Relaxed surfaces of CaTmIn6 (P4/mmm)

Miller indices refer to the conventional cell with roughly a = 4.7 Å, c = 9.3 Å. A slab's termination, or an adsorbate's site, needn't be the most stable one. Unless it was free, the lattice is the bulk crystal's, which may come from another functional.

A (001) slab (1 Ca, 6 In and 1 Tm atoms), relaxed in RPBE with the first 4 atoms held:
8
Lattice="4.7453 0 0 0 4.7453 0 0 0 22.3503" pbc="T T F"
In 2.373 0 6.29
In 0 2.373 6.29
Tm 0 0 8.72
In 2.373 2.373 8.72
In 2.373 0 11.111
In 0 2.373 11.111
In 2.373 2.373 13.464
Ca 0 0 13.564

A (001) slab (1 Ca, 6 In and 1 Tm atoms), relaxed in RPBE with the first 4 atoms held:
8
Lattice="4.7453 0 0 0 4.7453 0 0 0 22.3503" pbc="T T F"
Ca 0 0 6.359
In 2.373 2.373 6.452
In 2.373 0 8.811
In 0 2.373 8.811
Tm 0 0 11.157
In 2.373 2.373 11.274
In 2.373 0 13.651
In 0 2.373 13.651

A (001) slab with H added as an adsorbate (2 Ca, 1 H, 12 In and 2 Tm atoms), relaxed in RPBE with the first 8 atoms held:
17
Lattice="4.7453 4.7453 0 -4.7453 4.7453 0 0 0 22.3503" pbc="T T F"
In 0 2.373 6.29
In -2.373 4.745 6.29
In 2.373 4.745 6.29
In 0 7.118 6.29
Tm 0 0 8.72
In -2.373 2.373 8.72
In 2.373 2.373 8.72
Tm 0 4.745 8.72
In 2.381 4.79 11.019
In 0.045 7.126 11.019
In 0.053 2.361 11.172
In -2.385 4.798 11.172
In -2.322 2.423 13.428
Ca 0.103 4.848 13.528
Ca 4.459 4.459 13.629
In 2.112 2.112 13.845
H 0.974 0.974 14.894

A (001) slab with H added as an adsorbate (2 Ca, 1 H, 12 In and 2 Tm atoms), relaxed in RPBE with the first 8 atoms held:
17
Lattice="4.7453 4.7453 0 -4.7453 4.7453 0 0 0 22.3503" pbc="T T F"
Ca 0 0 6.359
Ca 0 4.745 6.359
In -2.373 2.373 6.452
In 2.373 2.373 6.452
In 0 2.373 8.811
In -2.373 4.745 8.811
In 2.373 4.745 8.811
In 0 7.118 8.811
Tm 0.002 0.064 11.162
Tm 0.002 4.682 11.162
In 2.278 7.118 11.18
In -2.299 7.118 11.359
In -2.363 4.627 13.516
In 2.382 4.864 13.516
In 0.005 2.373 13.615
In 0.029 7.118 13.751
H 0.294 2.373 15.357

A (001) slab (2 Ca, 12 In and 2 Tm atoms), relaxed in RPBE with the first 8 atoms held:
16
Lattice="4.7453 4.7453 0 -4.7453 4.7453 0 0 0 22.3503" pbc="T T F"
In 0 2.373 6.29
In -2.373 4.745 6.29
In 2.373 4.745 6.29
In 0 7.118 6.29
Tm 0 0 8.72
In -2.373 2.373 8.72
In 2.373 2.373 8.72
Tm 0 4.745 8.72
In 0 2.373 11.108
In -2.376 4.741 11.112
In 2.369 4.75 11.112
In -0.006 7.118 11.114
In -2.359 7.118 13.482
In 2.347 7.118 13.486
Ca -0.006 0.021 13.604
Ca -0.006 4.724 13.604
